Relaxed structures: Zr4In2N

In Zr4In2N, one Zr atom in 16 (14-fold site) was replaced by Mo, Hf or Ta. All runs used one cell of 28 atoms, in which the atoms and the lattice relaxed.

Zr4In2N (I41/amd), relaxed in PBEsol:
{"group": "I4_1/amd", "origin": 2, "cell": {"a": 4.388, "c": 27.586}, "sites": [["In", "8e", 0, 0.25, 0.7938], ["N", "4b", 0, 0.25, 0.375], ["Zr", "8e", 0, 0.25, 0.1266], ["Zr", "8e", 0, 0.25, 0.2919]]}

Zr4In2N (I41/amd), relaxed in HSE06:
{"group": "I4_1/amd", "origin": 2, "cell": {"a": 4.391, "c": 28.175}, "sites": [["In", "8e", 0, 0.25, 0.2941], ["N", "4a", 0, 0.25, 0.875], ["Zr", "8e", 0, 0.25, 0.1237], ["Zr", "8e", 0, 0.25, 0.7924]]}

Mo substituting for Zr (14-fold site) in Zr4In2N (I41/amd), 1 in 16, relaxed in r2SCAN:
28
Lattice="4.4276 4.3096 0 4.4274 -4.3094 0 -2.2138 -2.1548 -14.1634" pbc="T T T"
N 0 0 -14.154
Zr -0.267 -2.158 -14.147
Zr 4.694 -2.151 -14.147
Zr 4.428 0 -11.851
In 2.214 -2.155 -11.804
Zr 0 0 -11.789
In 2.214 2.155 -11.798
In 2.247 -4.29 -9.362
Zr -0.032 -2.28 -9.362
Zr 4.459 -2.03 -9.362
In 2.18 -0.02 -9.362
N 4.426 -2.127 -7.078
Zr 0 0 -7.129
Mo 4.428 0 -7.077
N 4.429 2.127 -7.078
Zr 2.214 -2.155 -7.049
Zr 2.214 2.155 -7.035
Zr 4.431 -2.052 -4.785
In 2.143 -0.003 -4.794
In 6.712 0.003 -4.794
Zr 4.424 2.052 -4.785
Zr 2.214 -2.155 -2.375
In 4.427 0 -2.366
Zr 2.214 2.155 -2.358
In 0 0 -2.345
N 2.214 -2.155 -0.033
Zr 4.435 -1.888 -0.035
Zr 4.42 1.888 -0.035

Mo substituting for Zr (14-fold site) in Zr4In2N (I41/amd), 1 in 16, relaxed in PBEsol:
28
Lattice="4.4117 4.2975 0 4.4113 -4.2972 0 -2.2059 -2.1488 -13.8399" pbc="T T T"
Zr -0.048 -2.15 -13.821
Zr 4.459 -2.147 -13.821
N 0 0 -13.834
In 2.206 -2.149 -11.583
Zr 4.412 0 -11.574
In 2.206 2.149 -11.58
Zr 0 0 -11.52
Zr -0.007 -2.259 -9.161
Zr 4.418 -2.038 -9.161
In 2.226 -4.293 -9.147
In 2.186 -0.004 -9.147
Zr 0 0 -6.977
Zr 2.206 -2.149 -6.871
N 4.41 -2.11 -6.911
Mo 4.412 0 -6.904
Zr 2.206 2.149 -6.869
N 4.413 2.11 -6.911
Zr 4.417 -2.088 -4.652
In 2.171 -0.002 -4.686
In 6.652 0.002 -4.686
Zr 4.406 2.089 -4.652
Zr 2.206 -2.149 -2.332
In 0 0 -2.261
In 4.412 0 -2.25
Zr 2.206 2.149 -2.315
Zr 4.417 -2.101 -0.05
Zr 4.406 2.101 -0.05
N 2.206 -2.149 -0.033

Mo substituting for Zr (14-fold site) in Zr4In2N (I41/amd), 1 in 16, relaxed in HSE06:
28
Lattice="4.4217 4.2977 0 4.4213 -4.2974 0 -2.2109 -2.1489 -14.1091" pbc="T T T"
Zr -0.161 -2.152 -14.094
Zr 4.582 -2.145 -14.094
N 0 0 -14.098
In 2.211 -2.149 -11.797
Zr 4.422 0 -11.812
In 2.211 2.149 -11.793
Zr 0 0 -11.743
In 2.246 -4.286 -9.327
Zr -0.019 -2.29 -9.314
Zr 4.44 -2.008 -9.314
In 2.175 -0.011 -9.327
Zr 0 0 -7.105
Zr 2.211 -2.149 -7.02
N 4.42 -2.125 -7.05
Mo 4.422 0 -7.047
Zr 2.211 2.149 -7.01
N 4.423 2.125 -7.05
Zr 4.427 -2.06 -4.773
In 2.151 -0.003 -4.776
In 6.692 0.003 -4.776
Zr 4.416 2.06 -4.773
Zr 2.211 -2.149 -2.363
In 0 0 -2.309
In 4.422 0 -2.31
Zr 2.211 2.149 -2.345
N 2.211 -2.149 -0.036
Zr 4.43 -1.99 -0.036
Zr 4.413 1.99 -0.036

Hf substituting for Zr (14-fold site) in Zr4In2N (I41/amd), 1 in 16, relaxed in r2SCAN:
28
Lattice="4.4149 4.3938 0 4.415 -4.3938 0 -2.2075 -2.1969 -14.076" pbc="T T T"
Zr 0.024 -2.196 -14.039
Zr 4.391 -2.198 -14.039
In 2.207 -2.197 -11.794
In 2.207 2.197 -11.797
Zr 0 0 -11.74
Zr 4.415 0 -11.738
Zr 0.003 -2.197 -9.375
Zr 4.412 -2.197 -9.375
In 2.202 -4.396 -9.309
In 2.213 0.002 -9.309
Zr 0 0 -7.079
Hf 4.415 0 -7.066
Zr 2.207 -2.197 -6.997
N 4.415 -2.168 -7.037
Zr 2.207 2.197 -6.998
N 4.415 2.168 -7.037
In 2.212 0 -4.763
In 6.618 0 -4.763
Zr 4.415 -2.204 -4.7
Zr 4.415 2.204 -4.7
Zr 2.207 -2.197 -2.342
In 0 0 -2.282
In 4.415 0 -2.28
Zr 2.207 2.197 -2.343
N 2.207 -2.197 -0.001
Zr 4.414 -2.221 -0.042
N 2.207 2.197 -0.003
Zr 4.416 2.221 -0.042

Hf substituting for Zr (14-fold site) in Zr4In2N (I41/amd), 1 in 16, relaxed in PBEsol:
28
Lattice="4.3917 4.3735 0 4.3918 -4.3736 0 -2.1959 -2.1868 -13.8004" pbc="T T T"
Zr 0.005 -2.186 -13.758
Zr 4.386 -2.187 -13.758
In 2.196 -2.187 -11.559
In 2.196 2.187 -11.56
Zr 0 0 -11.51
Zr 4.392 0 -11.509
Zr 0 -2.186 -9.192
Zr 4.392 -2.188 -9.192
In 2.19 -4.374 -9.133
In 2.201 0 -9.133
Zr 2.196 -2.187 -6.855
N 4.392 -2.163 -6.9
Zr 0 0 -6.945
Hf 4.392 0 -6.933
Zr 2.196 2.187 -6.855
N 4.392 2.163 -6.9
In 2.199 0 -4.663
In 6.584 0 -4.663
Zr 4.392 -2.191 -4.607
Zr 4.392 2.191 -4.607
Zr 2.196 -2.187 -2.296
Zr 2.196 2.187 -2.296
In 0 0 -2.241
In 4.392 0 -2.242
N 2.196 -2.187 -0.001
Zr 4.391 -2.192 -0.046
N 2.196 2.187 -0.003
Zr 4.392 2.192 -0.046

Hf substituting for Zr (14-fold site) in Zr4In2N (I41/amd), 1 in 16, relaxed in HSE06:
28
Lattice="4.3933 4.3812 0 4.3934 -4.3814 0 -2.1966 -2.1906 -14.0891" pbc="T T T"
Zr 0.019 -2.19 -14.054
Zr 4.374 -2.191 -14.054
In 2.197 -2.191 -11.81
Zr 0 0 -11.764
Zr 4.393 0 -11.761
In 2.197 2.191 -11.81
Zr 0.002 -2.188 -9.373
Zr 4.391 -2.193 -9.373
In 2.193 -4.383 -9.317
In 2.201 0.001 -9.317
Zr 0 0 -7.082
Hf 4.393 0 -7.072
Zr 2.197 -2.191 -7.007
N 4.394 -2.168 -7.044
Zr 2.197 2.191 -7.008
N 4.393 2.168 -7.044
In 2.2 0 -4.768
In 6.587 0 -4.768
Zr 4.394 -2.197 -4.715
Zr 4.393 2.197 -4.715
Zr 2.197 -2.191 -2.33
In 0 0 -2.279
In 4.393 0 -2.28
Zr 2.197 2.191 -2.331
N 2.197 -2.191 -0.001
Zr 4.393 -2.21 -0.038
N 2.197 2.191 -0.003
Zr 4.394 2.21 -0.038

Ta substituting for Zr (14-fold site) in Zr4In2N (I41/amd), 1 in 16, relaxed in r2SCAN:
28
Lattice="4.4299 4.3305 0 4.4295 -4.3301 0 -2.215 -2.1653 -14.1491" pbc="T T T"
Zr -0.192 -2.166 -14.128
Zr 4.621 -2.164 -14.128
In 2.215 -2.165 -11.828
Zr 0 0 -11.798
Zr 4.43 0 -11.827
In 2.215 2.165 -11.819
Zr -0.025 -2.226 -9.384
Zr 4.454 -2.104 -9.384
In 2.224 -4.315 -9.35
In 2.206 -0.016 -9.35
N 4.428 -2.114 -7.065
Zr 0 0 -7.109
Ta 4.43 0 -7.082
N 4.432 2.114 -7.065
Zr 2.215 -2.165 -7.043
Zr 2.215 2.165 -7.033
In 2.179 -0.002 -4.791
In 6.681 0.002 -4.791
Zr 4.431 -2.107 -4.75
Zr 4.428 2.108 -4.75
Zr 2.215 -2.165 -2.364
Zr 2.215 2.165 -2.355
In 0 0 -2.313
In 4.43 0 -2.333
N 2.215 -2.165 -0.021
Zr 4.433 -1.975 -0.039
Zr 4.427 1.975 -0.039
N 2.215 2.165 -0.001

Ta substituting for Zr (14-fold site) in Zr4In2N (I41/amd), 1 in 16, relaxed in PBEsol:
28
Lattice="4.4109 4.3175 0 4.4107 -4.3173 0 -2.2055 -2.1587 -13.8412" pbc="T T T"
Zr -0.019 -2.159 -13.814
Zr 4.429 -2.158 -13.814
In 2.205 -2.159 -11.591
Zr 4.411 0 -11.564
In 2.205 2.159 -11.59
Zr 0 0 -11.537
Zr -0.003 -2.214 -9.19
Zr 4.414 -2.103 -9.19
In 2.209 -4.315 -9.15
In 2.202 -0.002 -9.15
Zr 0 0 -6.964
Zr 2.205 -2.159 -6.877
N 4.41 -2.111 -6.912
Ta 4.411 0 -6.926
N 4.411 2.111 -6.912
Zr 2.205 2.159 -6.877
In 2.189 -0.001 -4.684
In 6.633 0.001 -4.684
Zr 4.413 -2.124 -4.635
Zr 4.409 2.124 -4.635
Zr 2.205 -2.159 -2.317
In 0 0 -2.253
Zr 2.205 2.159 -2.31
In 4.411 0 -2.245
N 2.205 -2.159 -0.019
Zr 4.413 -2.141 -0.048
Zr 4.408 2.141 -0.048
N 2.205 2.159 -0.001

Ta substituting for Zr (14-fold site) in Zr4In2N (I41/amd), 1 in 16, relaxed in HSE06:
28
Lattice="4.4122 4.3238 0 4.4118 -4.3234 0 -2.2061 -2.1619 -14.1272" pbc="T T T"
Zr -0.112 -2.163 -14.107
Zr 4.524 -2.161 -14.107
In 2.206 -2.162 -11.831
Zr 0 0 -11.789
Zr 4.412 0 -11.818
In 2.206 2.162 -11.827
Zr -0.015 -2.224 -9.359
Zr 4.427 -2.1 -9.359
In 2.212 -4.314 -9.336
In 2.199 -0.009 -9.336
N 4.41 -2.116 -7.054
Zr 0 0 -7.098
Ta 4.412 0 -7.068
N 4.413 2.116 -7.054
Zr 2.206 -2.162 -7.031
Zr 2.206 2.162 -7.024
Zr 4.413 -2.118 -4.751
In 2.179 -0.001 -4.783
In 6.645 0.002 -4.783
Zr 4.411 2.118 -4.751
Zr 2.206 -2.162 -2.351
In 0 0 -2.293
In 4.412 0 -2.3
Zr 2.206 2.162 -2.343
N 2.206 -2.162 -0.022
Zr 4.415 -2.051 -0.037
Zr 4.409 2.052 -0.037
N 2.206 2.162 -0.003
